Relaxed structures: Cd6TiO8

Hydrostatic pressure was applied to Cd6TiO8. The atoms and the lattice relaxed at each pressure.

Cd6TiO8 (Fm-3m), at 2 GPa, relaxed in HSE06 (VASP):
{"group": "Fm-3m", "cell": {"a": 9.285}, "sites": [["Cd", "24d", 0, 0.25, 0.25], ["O", "8c", 0.25, 0.25, 0.25], ["O", "24e", 0, 0, 0.2138], ["Ti", "4a", 0, 0, 0]]}

Cd6TiO8 (Fm-3m), at 2 GPa, relaxed in PBEsol (VASP):
{"group": "Fm-3m", "cell": {"a": 9.258}, "sites": [["Cd", "24d", 0, 0.25, 0.25], ["O", "8c", 0.25, 0.25, 0.25], ["O", "24e", 0, 0, 0.215], ["Ti", "4a", 0, 0, 0]]}

Cd6TiO8 (Fm-3m), at 2 GPa, relaxed in r2SCAN (VASP):
{"group": "Fm-3m", "cell": {"a": 9.292}, "sites": [["Cd", "24d", 0, 0.25, 0.25], ["O", "8c", 0.25, 0.25, 0.25], ["O", "24e", 0, 0, 0.2147], ["Ti", "4a", 0, 0, 0]]}

Cd6TiO8 (Fm-3m), at 4 GPa, relaxed in HSE06 (VASP):
{"group": "Fm-3m", "cell": {"a": 9.244}, "sites": [["Cd", "24d", 0, 0.25, 0.25], ["O", "8c", 0.25, 0.25, 0.25], ["O", "24e", 0, 0, 0.2144], ["Ti", "4a", 0, 0, 0]]}

Cd6TiO8 (Fm-3m), at 4 GPa, relaxed in PBEsol (VASP):
{"group": "Fm-3m", "cell": {"a": 9.216}, "sites": [["Cd", "24d", 0, 0.25, 0.25], ["O", "8c", 0.25, 0.25, 0.25], ["O", "24e", 0, 0, 0.2156], ["Ti", "4a", 0, 0, 0]]}

Cd6TiO8 (Fm-3m), at 4 GPa, relaxed in r2SCAN (VASP):
{"group": "Fm-3m", "cell": {"a": 9.251}, "sites": [["Cd", "24d", 0, 0.25, 0.25], ["O", "8c", 0.25, 0.25, 0.25], ["O", "24e", 0, 0, 0.2153], ["Ti", "4a", 0, 0, 0]]}

Cd6TiO8 (Fm-3m), at 6 GPa, relaxed in HSE06 (VASP):
{"group": "Fm-3m", "cell": {"a": 9.205}, "sites": [["Cd", "24d", 0, 0.25, 0.25], ["O", "8c", 0.25, 0.25, 0.25], ["O", "24e", 0, 0, 0.2149], ["Ti", "4a", 0, 0, 0]]}

Cd6TiO8 (Fm-3m), at 6 GPa, relaxed in PBEsol (VASP):
{"group": "Fm-3m", "cell": {"a": 9.177}, "sites": [["Cd", "24d", 0, 0.25, 0.25], ["O", "8c", 0.25, 0.25, 0.25], ["O", "24e", 0, 0, 0.2162], ["Ti", "4a", 0, 0, 0]]}

Cd6TiO8 (Fm-3m), at 6 GPa, relaxed in r2SCAN (VASP):
{"group": "Fm-3m", "cell": {"a": 9.213}, "sites": [["Cd", "24d", 0, 0.25, 0.25], ["O", "8c", 0.25, 0.25, 0.25], ["O", "24e", 0, 0, 0.2158], ["Ti", "4a", 0, 0, 0]]}
